Relaxed structures from a DFT study of a vacancy of Se in free-standing monolayer InSe

They can include metastable forms and reference structures, such as a clean host or a free molecule. Learned potentials proposed many of the starting structures, and made any amorphous part.

A slab (In72Se71, charge +2), relaxed in HSE06:
143
Lattice="24.2335 0 0 -12.1167 20.9868 0 0 0 21" pbc="T T F"
Se 0 2.332 7.813
Se 4.098 2.313 7.801
Se 20.135 2.313 7.8
Se -2.032 5.891 7.8
Se 2.033 5.891 7.8
Se -10.051 19.779 7.8
Se 10.051 19.779 7.8
Se 8.093 2.331 7.872
Se 12.117 2.331 7.875
Se 16.141 2.331 7.871
Se 6.072 5.838 7.868
Se 10.102 5.831 7.877
Se 14.131 5.831 7.877
Se 18.161 5.838 7.867
Se -4.046 9.341 7.871
Se 0 9.35 7.858
Se 4.046 9.341 7.871
Se 8.082 9.331 7.877
Se 12.117 9.327 7.879
Se 16.152 9.331 7.877
Se -6.057 12.826 7.875
Se -2.02 12.832 7.871
Se 2.02 12.831 7.871
Se 6.057 12.826 7.875
Se 10.096 12.82 7.877
Se 14.137 12.82 7.877
Se -8.069 16.311 7.871
Se -4.034 16.319 7.871
Se 0 16.323 7.873
Se 4.034 16.319 7.871
Se 8.07 16.311 7.871
Se 12.117 16.307 7.867
Se -6.039 19.81 7.858
Se -2.014 19.819 7.871
Se 2.014 19.819 7.871
Se 6.039 19.81 7.858
In 2.072 3.528 8.894
In 22.162 3.528 8.894
In 12.117 20.927 8.894
In 12.117 0 9.132
In 6.097 3.512 9.108
In 10.112 3.505 9.133
In 14.122 3.505 9.133
In 18.137 3.512 9.107
In 0 7.026 9.074
In 4.071 7.021 9.108
In 8.1 7.008 9.133
In 12.117 7.002 9.138
In 16.134 7.008 9.132
In 20.163 7.021 9.107
In -2.025 10.511 9.123
In 2.025 10.511 9.123
In 6.072 10.503 9.133
In 10.102 10.49 9.137
In 14.131 10.49 9.137
In 18.162 10.503 9.133
In -4.038 13.991 9.132
In 0 13.996 9.13
In 4.039 13.992 9.132
In 8.077 13.975 9.133
In 12.117 13.966 9.132
In 16.157 13.975 9.133
In 10.091 17.449 9.107
In 14.143 17.449 9.107
In -6.046 17.475 9.123
In -2.015 17.487 9.13
In 2.015 17.487 9.13
In 6.046 17.475 9.123
In -8.051 20.971 9.075
In -4.021 20.983 9.123
In 4.021 20.983 9.123
In 8.051 20.971 9.074
In 2.454 3.748 11.668
In 21.78 3.748 11.668
In 12.117 20.486 11.668
In 12.117 -0.002 11.934
In 6.126 3.516 11.921
In 10.114 3.506 11.935
In 14.119 3.506 11.935
In 18.107 3.516 11.92
In 0 7.012 11.873
In 4.089 7.045 11.92
In 8.102 7.01 11.935
In 12.117 7.001 11.94
In 16.131 7.01 11.935
In 20.145 7.045 11.92
In -2.018 10.506 11.922
In 2.018 10.506 11.922
In 6.074 10.504 11.935
In 10.102 10.491 11.94
In 14.131 10.491 11.94
In 18.16 10.504 11.934
In -4.038 13.992 11.933
In 0 13.995 11.931
In 4.038 13.992 11.934
In 8.076 13.973 11.935
In 12.117 13.963 11.935
In 16.158 13.973 11.934
In 10.08 17.421 11.92
In 14.154 17.421 11.92
In -6.047 17.483 11.922
In -2.016 17.487 11.931
In 2.016 17.487 11.931
In 6.047 17.483 11.922
In -8.064 20.978 11.873
In -4.028 20.979 11.923
In 4.028 20.98 11.922
In 8.064 20.979 11.873
Se 4.02 2.335 13.157
Se 8.082 2.326 13.189
Se 12.117 2.328 13.197
Se 16.152 2.326 13.189
Se 20.214 2.335 13.156
Se -2.013 5.811 13.156
Se 2.012 5.811 13.156
Se 6.062 5.832 13.184
Se 10.099 5.829 13.198
Se 14.135 5.829 13.198
Se 18.171 5.832 13.184
Se -4.036 9.334 13.188
Se 0 9.301 13.165
Se 4.036 9.334 13.189
Se 8.078 9.329 13.198
Se 12.117 9.328 13.2
Se 16.156 9.329 13.197
Se -6.055 12.827 13.196
Se -2.017 12.821 13.188
Se 2.017 12.821 13.189
Se 6.055 12.827 13.197
Se 10.096 12.824 13.197
Se 14.138 12.824 13.197
Se -8.071 16.323 13.188
Se -4.041 16.327 13.188
Se 0 16.323 13.189
Se 4.041 16.327 13.189
Se 8.071 16.323 13.189
Se 12.117 16.318 13.184
Se -10.11 19.836 13.156
Se -6.082 19.834 13.165
Se -2.024 19.821 13.189
Se 2.024 19.821 13.189
Se 6.082 19.834 13.165
Se 10.11 19.836 13.156

A slab (In72Se71, charge +1, net moment 1 μB), relaxed in HSE06:
143
Lattice="24.2335 0 0 -12.1167 20.9868 0 0 0 21" pbc="T T F"
Se -0.001 2.331 7.719
Se 4.081 2.315 7.888
Se 20.154 2.313 7.89
Se 6.072 5.837 7.939
Se 18.166 5.836 7.94
Se -2.022 5.872 7.89
Se 2.026 5.874 7.888
Se 0.001 9.354 7.921
Se 12.117 16.312 7.94
Se -10.062 19.797 7.891
Se -6.035 19.809 7.921
Se 6.035 19.807 7.922
Se 10.061 19.795 7.89
Se 8.087 2.333 7.952
Se 12.118 2.335 7.965
Se 16.148 2.333 7.952
Se 10.103 5.832 7.966
Se 14.135 5.831 7.967
Se -4.042 9.333 7.952
Se 4.045 9.335 7.952
Se 8.082 9.331 7.966
Se 12.118 9.328 7.972
Se 16.155 9.33 7.967
Se -6.06 12.825 7.966
Se -2.02 12.831 7.952
Se 2.022 12.831 7.952
Se 6.062 12.825 7.965
Se 10.098 12.823 7.967
Se 14.138 12.823 7.967
Se -8.074 16.317 7.953
Se -4.035 16.319 7.952
Se 0 16.323 7.955
Se 4.035 16.319 7.952
Se 8.075 16.316 7.952
Se -2.013 19.82 7.952
Se 2.014 19.82 7.952
In -0.001 0.019 8.978
In -2.004 3.487 8.977
In 2.001 3.487 8.965
In 12.117 0 9.214
In 6.076 3.51 9.186
In 10.103 3.501 9.219
In 14.134 3.501 9.22
In 18.16 3.508 9.188
In 0.001 7.03 9.156
In 4.058 7.005 9.187
In 8.088 7.002 9.216
In 12.119 6.999 9.226
In 16.15 7 9.216
In 20.179 7.003 9.188
In -6.061 10.496 9.22
In -2.019 10.503 9.2
In 2.021 10.503 9.2
In 6.064 10.496 9.219
In 10.101 10.494 9.226
In 14.136 10.494 9.226
In -8.077 13.988 9.22
In -4.037 13.992 9.214
In 0.001 13.994 9.209
In 4.039 13.992 9.213
In 8.079 13.988 9.22
In 12.118 13.984 9.216
In -6.05 17.485 9.2
In -2.017 17.488 9.209
In 2.018 17.488 9.209
In 6.051 17.484 9.2
In 10.099 17.471 9.189
In 14.135 17.472 9.189
In -8.048 20.971 9.156
In -4.03 20.983 9.199
In 4.031 20.983 9.2
In 8.048 20.969 9.157
In -0.012 0.061 11.807
In -1.972 3.457 11.807
In 2.019 3.498 11.79
In 4.044 -0.002 11.95
In 0.001 7.001 11.95
In 8.073 -0.001 11.999
In 12.117 0 12.013
In 16.16 -0.001 12
In 6.045 3.51 11.988
In 10.092 3.5 12.02
In 14.145 3.499 12.021
In 18.196 3.506 11.989
In 4.042 6.978 11.988
In 8.081 6.998 12.017
In 12.119 6.996 12.027
In 16.159 6.996 12.018
In 20.202 6.968 11.989
In -6.053 10.486 12.021
In -2.015 10.489 12
In 2.016 10.49 12
In 6.058 10.488 12.02
In 10.099 10.495 12.027
In 14.139 10.495 12.027
In -8.081 14 12.021
In -4.038 13.992 12.013
In 0 13.99 12.01
In 4.039 13.991 12.013
In 8.083 13.998 12.021
In 12.118 13.993 12.018
In -6.06 17.495 12
In -2.021 17.49 12.009
In 2.021 17.49 12.01
In 6.06 17.493 12
In 10.115 17.503 11.989
In 14.116 17.508 11.99
In 8.07 20.982 11.952
Se 3.932 2.346 13.175
Se 20.306 2.342 13.172
Se -1.969 5.716 13.166
Se 1.978 5.73 13.175
Se 0.001 9.295 13.247
Se -6.086 19.838 13.247
Se 6.082 19.835 13.248
Se -10.17 19.921 13.166
Se 10.161 19.912 13.172
Se 8.043 2.333 13.253
Se 12.118 2.333 13.268
Se 16.193 2.332 13.254
Se 6.044 5.821 13.26
Se 10.092 5.828 13.276
Se 14.145 5.828 13.276
Se 18.196 5.818 13.261
Se -4.018 9.292 13.253
Se 4.023 9.297 13.254
Se 8.074 9.324 13.276
Se 12.119 9.329 13.281
Se 16.163 9.323 13.276
Se -6.057 12.826 13.268
Se -2.018 12.814 13.261
Se 2.019 12.815 13.261
Se 6.059 12.826 13.268
Se 10.1 12.834 13.276
Se 14.136 12.834 13.276
Se -4.048 16.33 13.261
Se 0 16.323 13.263
Se 4.047 16.328 13.262
Se 12.117 16.346 13.261
Se -8.098 16.359 13.253
Se 8.096 16.355 13.254
Se -2.029 19.826 13.261
Se 2.028 19.825 13.262

A slab (In72Se71), relaxed in HSE06:
143
Lattice="24.2335 0 0 -12.1167 20.9868 0 0 0 21" pbc="T T F"
Se -0.001 2.331 7.684
Se 4.045 2.324 7.921
Se 20.188 2.324 7.92
Se -2.016 5.838 7.921
Se 2.016 5.839 7.921
Se 0 9.347 7.946
Se -10.088 19.819 7.92
Se -6.041 19.811 7.946
Se 6.041 19.811 7.946
Se 10.088 19.819 7.92
Se 8.076 2.335 7.99
Se 12.117 2.337 8.006
Se 16.157 2.335 7.99
Se 6.063 5.832 7.972
Se 10.098 5.831 8.01
Se 14.135 5.831 8.009
Se 18.17 5.832 7.972
Se -4.041 9.324 7.99
Se 4.041 9.325 7.99
Se 8.079 9.328 8.01
Se 12.117 9.328 8.018
Se 16.154 9.328 8.01
Se -6.063 12.823 8.006
Se -2.022 12.829 7.987
Se 2.022 12.829 7.987
Se 6.063 12.823 8.006
Se 10.098 12.824 8.009
Se 14.136 12.824 8.01
Se -8.081 16.323 7.99
Se -4.037 16.319 7.987
Se 0 16.323 7.991
Se 4.036 16.319 7.987
Se 8.081 16.323 7.99
Se 12.117 16.318 7.972
Se -2.015 19.821 7.987
Se 2.015 19.821 7.987
In 0 0.082 9.084
In -1.948 3.456 9.083
In 1.947 3.456 9.081
In 12.117 -0.001 9.247
In 6.035 3.496 9.215
In 18.199 3.496 9.214
In -4.025 6.976 9.215
In 0 7.006 9.18
In 4.025 6.976 9.215
In -2.013 10.492 9.229
In 2.013 10.492 9.229
In -4.038 13.992 9.247
In 0 13.99 9.242
In 4.038 13.992 9.247
In -10.107 17.511 9.214
In -6.056 17.496 9.228
In -2.02 17.489 9.242
In 2.02 17.489 9.242
In 6.056 17.496 9.228
In 10.107 17.511 9.214
In -8.069 20.981 9.179
In -4.044 20.982 9.228
In 4.044 20.982 9.228
In 8.069 20.981 9.179
In 10.091 3.495 9.257
In 14.143 3.495 9.257
In 8.07 6.991 9.253
In 12.117 6.994 9.267
In 16.163 6.991 9.253
In -6.053 10.489 9.257
In 6.053 10.489 9.257
In 10.096 10.495 9.267
In 14.138 10.495 9.267
In -8.079 13.998 9.257
In 8.079 13.998 9.257
In 12.117 14 9.253
In -0.001 0.371 11.906
In -1.702 3.312 11.905
In 1.706 3.316 11.904
In 4.021 0.01 11.975
In 8.057 0.001 12.028
In 12.117 0 12.045
In 16.176 0.001 12.028
In 20.212 0.01 11.974
In 5.968 3.494 12.013
In 18.267 3.493 12.013
In -3.989 6.918 12.013
In 3.99 6.919 12.013
In 0 6.975 11.975
In -2.01 10.475 12.028
In 2.01 10.475 12.028
In -4.039 13.991 12.046
In 0 13.985 12.042
In 4.039 13.991 12.046
In -6.069 17.507 12.028
In -2.025 17.492 12.042
In 2.025 17.492 12.042
In 6.069 17.507 12.028
In -10.14 17.572 12.013
In 10.139 17.572 12.013
In 10.072 3.492 12.057
In 14.162 3.492 12.057
In 8.057 6.984 12.054
In 12.117 6.99 12.067
In 16.177 6.983 12.054
In -6.041 10.474 12.057
In 6.041 10.474 12.057
In 10.093 10.497 12.067
In 14.141 10.497 12.067
In -8.086 14.016 12.057
In 8.086 14.016 12.057
In 12.117 14.016 12.054
Se 3.86 2.348 13.182
Se 20.374 2.347 13.182
Se -1.943 5.664 13.181
Se 1.943 5.666 13.182
Se -10.202 19.971 13.181
Se 10.201 19.97 13.181
Se 8.009 2.336 13.271
Se 12.117 2.334 13.296
Se 16.225 2.336 13.271
Se 6.021 5.808 13.288
Se 10.083 5.825 13.309
Se 14.15 5.825 13.309
Se 18.213 5.808 13.288
Se -4.008 9.265 13.271
Se 0 9.283 13.275
Se 4.008 9.266 13.271
Se 8.067 9.318 13.309
Se 12.117 9.328 13.316
Se 16.167 9.318 13.309
Se -6.06 12.824 13.296
Se -2.02 12.808 13.289
Se 2.02 12.808 13.289
Se 6.06 12.824 13.296
Se 10.1 12.84 13.309
Se 14.133 12.84 13.309
Se -4.054 16.331 13.289
Se 0 16.323 13.291
Se 4.054 16.331 13.289
Se -8.116 16.381 13.271
Se 8.116 16.381 13.271
Se 12.117 16.367 13.288
Se -6.096 19.843 13.275
Se -2.034 19.829 13.289
Se 2.034 19.829 13.289
Se 6.096 19.843 13.274

A slab (In72Se71, charge -1, net moment 1 μB), relaxed in HSE06:
143
Lattice="24.2335 0 0 -12.1167 20.9868 0 0 0 21" pbc="T T F"
Se 0 2.382 7.732
Se 20.159 2.311 7.847
Se -2.03 5.856 7.824
Se 2.031 5.851 7.833
Se 4.073 2.313 7.858
Se 8.092 2.325 7.92
Se 12.115 2.326 7.921
Se 16.138 2.324 7.913
Se 6.069 5.834 7.915
Se 10.101 5.838 7.934
Se 14.129 5.838 7.929
Se 18.162 5.835 7.904
Se -4.052 9.33 7.931
Se 0.002 9.333 7.9
Se 4.052 9.326 7.939
Se 16.146 9.345 7.943
Se -2.022 12.819 7.934
Se 2.026 12.818 7.936
Se -4.04 16.314 7.94
Se 0.001 16.309 7.939
Se 4.042 16.313 7.94
Se -6.051 19.813 7.924
Se -2.015 19.808 7.932
Se 2.016 19.807 7.93
Se 6.053 19.812 7.92
Se -10.11 19.865 7.939
Se 10.114 19.864 7.937
Se 8.085 9.343 7.951
Se 12.115 9.348 7.954
Se -6.072 12.836 7.957
Se 6.073 12.833 7.963
Se 10.103 12.851 7.97
Se 14.129 12.852 7.967
Se -8.096 16.348 7.966
Se 8.098 16.347 7.967
Se 12.117 16.359 7.964
In -2.009 3.491 9.084
In 2.002 3.489 9.095
In 6.044 3.486 9.149
In 18.188 3.486 9.138
In -4.018 6.968 9.146
In 0 6.966 9.107
In 4.041 0.02 9.18
In 20.194 0.02 9.175
In 0 0.148 9.197
In 10.099 3.496 9.176
In 14.134 3.496 9.172
In 4.015 6.965 9.158
In 8.072 6.998 9.185
In 12.116 7.005 9.191
In 16.159 6.999 9.175
In -6.058 10.496 9.198
In -2.014 10.475 9.173
In 2.015 10.475 9.177
In 6.056 10.494 9.207
In 10.097 10.515 9.211
In 14.136 10.515 9.207
In -8.083 14.021 9.217
In -4.036 13.986 9.196
In 0.001 13.975 9.189
In 4.038 13.986 9.2
In 8.083 14.021 9.221
In 12.117 14.038 9.221
In -6.056 17.498 9.195
In -2.019 17.479 9.189
In 2.022 17.479 9.189
In 6.058 17.499 9.194
In -10.109 17.56 9.217
In 10.11 17.561 9.218
In -4.042 20.981 9.178
In 0.001 20.981 9.18
In 4.044 20.981 9.173
In 1.887 3.152 11.932
In 22.344 3.162 11.92
In 6.06 3.483 11.948
In 18.175 3.484 11.937
In -0.002 6.865 11.907
In 20.251 6.88 11.946
In 4.036 0.009 11.985
In 20.202 0.013 11.979
In 0.008 0.704 11.982
In 10.102 3.494 11.974
In 14.132 3.495 11.969
In 3.979 6.876 11.959
In 8.067 6.995 11.983
In 12.116 7.005 11.989
In 16.165 6.995 11.973
In -2.006 10.43 11.971
In 2.005 10.431 11.975
In -6.04 10.468 11.997
In 6.039 10.466 12.006
In 10.094 10.517 12.01
In 14.139 10.517 12.006
In -8.086 14.033 12.016
In -4.031 13.968 11.995
In 0.001 13.954 11.988
In 4.032 13.969 11.998
In 8.086 14.034 12.02
In 12.117 14.056 12.02
In -6.057 17.492 11.993
In -2.019 17.471 11.988
In 2.022 17.471 11.988
In 6.06 17.494 11.993
In -10.14 17.643 12.017
In 10.143 17.645 12.018
In -4.042 20.978 11.978
In 0.001 20.979 11.979
In 4.045 20.98 11.974
Se -1.973 5.608 13.121
Se 1.964 5.604 13.127
Se 4.09 2.327 13.231
Se 8.091 2.328 13.219
Se 12.118 2.327 13.23
Se 16.145 2.33 13.212
Se 20.146 2.331 13.222
Se 6.052 5.81 13.216
Se 10.095 5.829 13.231
Se 14.139 5.83 13.226
Se 18.18 5.811 13.204
Se -4.019 9.243 13.204
Se -0.001 9.211 13.194
Se 4.015 9.242 13.213
Se 12.117 9.337 13.25
Se 16.156 9.323 13.243
Se -6.06 12.816 13.242
Se -2.014 12.77 13.232
Se 2.015 12.772 13.235
Se 6.06 12.817 13.247
Se -4.036 16.303 13.243
Se 0.001 16.294 13.236
Se 4.039 16.306 13.244
Se -8.109 16.385 13.238
Se 8.111 16.388 13.239
Se -6.051 19.816 13.24
Se -2.016 19.808 13.231
Se 2.02 19.81 13.229
Se 6.056 19.82 13.236
Se -10.203 20.016 13.176
Se 10.204 20.019 13.175
Se 8.078 9.324 13.251
Se 10.104 12.852 13.264
Se 14.131 12.851 13.261
Se 12.118 16.391 13.268

A slab (In72Se71, charge -2), relaxed in HSE06:
143
Lattice="24.2335 0 0 -12.1167 20.9868 0 0 0 21" pbc="T T F"
Se -2.036 5.868 7.746
Se 2.042 5.882 7.726
Se 4.093 2.293 7.784
Se 20.163 2.298 7.815
Se 0.012 2.447 7.809
Se 8.111 2.319 7.866
Se 12.125 2.32 7.865
Se 16.14 2.318 7.875
Se 6.076 5.834 7.858
Se 10.111 5.843 7.873
Se 14.135 5.842 7.878
Se 18.168 5.831 7.871
Se -4.058 9.336 7.891
Se 0.002 9.333 7.86
Se 4.066 9.342 7.882
Se 8.095 9.355 7.897
Se 12.122 9.361 7.909
Se 16.148 9.353 7.904
Se -6.078 12.848 7.932
Se -2.024 12.822 7.897
Se 2.029 12.823 7.895
Se 6.084 12.85 7.927
Se 10.111 12.87 7.943
Se 14.129 12.869 7.945
Se -4.045 16.317 7.915
Se 0.003 16.309 7.907
Se 4.051 16.318 7.916
Se -6.062 19.817 7.919
Se -2.014 19.804 7.897
Se 2.023 19.804 7.9
Se 6.073 19.819 7.927
Se -8.109 16.367 7.964
Se 8.114 16.368 7.964
Se 12.119 16.387 7.979
Se -10.128 19.889 7.967
Se 10.134 19.889 7.976
In 0.005 6.935 9.036
In 8.074 -0.002 9.143
In 6.038 3.471 9.082
In 10.108 3.498 9.116
In 14.139 3.496 9.12
In 18.207 3.471 9.1
In 2.085 3.553 9.134
In -3.993 6.961 9.101
In 4.001 6.963 9.086
In 8.074 7 9.121
In 12.122 7.011 9.135
In 16.168 6.999 9.13
In -2.013 10.47 9.13
In 2.021 10.47 9.126
In 0.004 20.982 9.139
In 20.214 0.047 9.203
In 4.03 0.052 9.185
In 22.186 3.542 9.154
In -6.055 10.5 9.164
In 6.063 10.502 9.157
In 10.101 10.525 9.167
In 14.141 10.525 9.17
In -8.083 14.038 9.201
In -4.034 13.988 9.167
In 0.003 13.971 9.151
In 4.041 13.987 9.165
In 8.089 14.038 9.198
In 12.12 14.06 9.207
In -6.058 17.505 9.184
In -2.019 17.478 9.158
In 2.026 17.478 9.159
In 6.065 17.504 9.187
In -10.11 17.594 9.246
In 4.051 20.983 9.15
In 0.009 0.214 9.271
In 10.115 17.592 9.251
In 0.006 6.802 11.846
In 6.092 3.476 11.88
In 10.12 3.497 11.911
In 14.122 3.495 11.916
In 18.15 3.472 11.898
In -3.958 6.855 11.903
In 3.968 6.858 11.888
In 8.073 6.999 11.917
In 12.121 7.011 11.933
In 16.17 6.998 11.926
In -2.001 10.411 11.926
In 2.009 10.41 11.923
In -4.038 20.982 11.944
In 0.001 20.977 11.938
In 4.022 0.027 12.001
In 20.215 0.015 12.018
In 0.008 0.906 12.024
In 1.967 3.085 11.97
In 22.279 3.075 11.994
In -6.033 10.463 11.962
In 6.039 10.462 11.955
In 10.097 10.523 11.965
In 14.144 10.523 11.968
In 0.002 13.941 11.951
In -8.08 14.039 12
In -4.023 13.96 11.966
In 4.027 13.957 11.964
In 8.082 14.034 11.997
In 12.12 14.07 12.005
In -6.052 17.489 11.981
In -2.017 17.465 11.957
In 2.02 17.464 11.958
In 6.054 17.485 11.985
In -10.137 17.676 12.049
In 4.041 20.978 11.95
In 10.13 17.665 12.055
Se -1.975 5.607 13.106
Se 1.991 5.61 13.096
Se 6.065 5.815 13.138
Se 0.004 9.178 13.121
Se 8.132 2.337 13.168
Se 12.12 2.327 13.185
Se 16.107 2.333 13.178
Se 10.102 5.834 13.169
Se 14.137 5.833 13.173
Se 18.176 5.814 13.153
Se -4.017 9.234 13.161
Se 4.025 9.234 13.154
Se 8.084 9.323 13.197
Se 12.12 9.338 13.203
Se 16.156 9.324 13.203
Se -6.052 12.808 13.214
Se -2.008 12.753 13.195
Se 2.012 12.752 13.192
Se 6.056 12.804 13.211
Se 10.103 12.846 13.235
Se 14.135 12.847 13.237
Se -4.023 16.291 13.219
Se 0.001 16.28 13.202
Se 4.023 16.287 13.22
Se -8.093 16.376 13.236
Se 8.09 16.364 13.241
Se -6.03 19.812 13.215
Se -2.01 19.803 13.193
Se 2.009 19.802 13.196
Se 6.027 19.804 13.226
Se -10.189 20.021 13.21
Se 10.185 19.999 13.222
Se 4.218 2.331 13.257
Se 20.025 2.323 13.274
Se 12.12 16.383 13.274

A slab (In72Se71, charge +2), relaxed in rev-vdW-DF2:
143
Lattice="24.2958 0 0 -12.1479 21.0408 0 0 0 21" pbc="T T F"
Se 0.002 2.338 7.733
Se 4.115 2.318 7.793
Se 20.183 2.316 7.786
Se -2.037 5.912 7.791
Se 2.04 5.911 7.789
Se 18.207 5.855 7.847
Se 0.001 9.38 7.838
Se -10.071 19.827 7.79
Se 10.073 19.826 7.788
Se -6.049 19.858 7.841
Se 6.05 19.858 7.836
Se 8.116 2.337 7.857
Se 12.148 2.337 7.863
Se 16.181 2.337 7.855
Se 10.128 5.847 7.867
Se 14.167 5.846 7.862
Se 6.091 5.854 7.854
Se -4.055 9.367 7.853
Se 4.058 9.367 7.858
Se 8.103 9.356 7.866
Se 12.148 9.352 7.868
Se 16.194 9.356 7.863
Se -6.072 12.86 7.862
Se -2.025 12.867 7.857
Se 2.026 12.866 7.857
Se 6.073 12.858 7.865
Se 10.122 12.853 7.865
Se 14.175 12.854 7.864
Se 12.149 16.347 7.851
Se -8.088 16.351 7.858
Se -4.043 16.362 7.857
Se 0 16.365 7.86
Se 4.043 16.36 7.858
Se 8.09 16.351 7.855
Se -2.017 19.869 7.859
Se 2.018 19.869 7.856
In 2.062 3.529 8.896
In 22.235 3.528 8.891
In 12.148 20.998 8.891
In 6.118 3.524 9.134
In 18.181 3.525 9.127
In 4.085 7.042 9.131
In 20.21 7.043 9.129
In 0.002 7.054 9.097
In -2.03 10.539 9.143
In 2.031 10.539 9.146
In -6.06 17.52 9.147
In 6.061 17.52 9.143
In 10.117 17.488 9.13
In 14.18 17.489 9.131
In -8.063 21.022 9.099
In -4.03 21.037 9.147
In 4.031 21.036 9.143
In 8.064 21.02 9.095
In 12.149 0 9.156
In 10.138 3.514 9.158
In 14.159 3.515 9.156
In 8.121 7.027 9.158
In 12.149 7.02 9.162
In 16.175 7.026 9.153
In 6.088 10.529 9.159
In 10.129 10.518 9.163
In 14.168 10.518 9.161
In 18.21 10.53 9.155
In -4.048 14.028 9.155
In 0.001 14.033 9.153
In 4.049 14.028 9.156
In 8.098 14.012 9.157
In 12.149 14.002 9.156
In 16.199 14.011 9.158
In -2.02 17.531 9.154
In 2.02 17.532 9.153
In 2.398 3.723 11.699
In 21.897 3.723 11.693
In 12.148 20.606 11.693
In 18.164 3.53 11.943
In 0.002 7.038 11.901
In 4.098 7.054 11.948
In 20.198 7.054 11.945
In 10.113 17.471 11.946
In 14.183 17.472 11.948
In -8.077 21.03 11.903
In 8.078 21.027 11.898
In 12.148 -0.001 11.965
In 6.134 3.529 11.95
In 10.137 3.514 11.967
In 14.159 3.515 11.965
In 8.121 7.027 11.968
In 12.148 7.019 11.971
In 16.174 7.027 11.962
In -2.023 10.534 11.95
In 2.024 10.533 11.953
In 6.088 10.528 11.969
In 10.128 10.518 11.972
In 14.168 10.518 11.97
In 18.209 10.529 11.964
In -4.047 14.029 11.964
In 0.001 14.031 11.961
In 4.048 14.028 11.965
In 8.099 14.012 11.966
In 12.148 14.001 11.966
In 16.198 14.012 11.967
In -6.063 17.529 11.954
In -2.021 17.532 11.962
In 2.022 17.533 11.961
In 6.063 17.529 11.95
In -4.039 21.034 11.954
In 4.04 21.034 11.95
Se 4.018 2.339 13.21
Se 20.279 2.339 13.204
Se -2.01 5.817 13.205
Se 2.01 5.818 13.21
Se 18.218 5.847 13.249
Se 0 9.329 13.234
Se -10.14 19.899 13.208
Se -6.094 19.884 13.236
Se 6.094 19.884 13.232
Se 10.14 19.898 13.206
Se 8.097 2.332 13.257
Se 12.149 2.335 13.262
Se 16.202 2.333 13.25
Se 6.077 5.847 13.254
Se 10.125 5.844 13.265
Se 14.173 5.844 13.264
Se -4.042 9.352 13.251
Se 4.043 9.352 13.255
Se 8.099 9.353 13.267
Se 12.149 9.352 13.267
Se 16.199 9.352 13.262
Se -6.07 12.86 13.262
Se -2.022 12.854 13.254
Se 2.023 12.854 13.255
Se 6.072 12.861 13.263
Se 10.122 12.859 13.265
Se 14.174 12.858 13.265
Se -8.095 16.371 13.255
Se -4.052 16.369 13.256
Se 0.001 16.365 13.256
Se 4.053 16.37 13.254
Se 8.095 16.371 13.253
Se 12.148 16.361 13.252
Se -2.029 19.872 13.255
Se 2.03 19.873 13.255
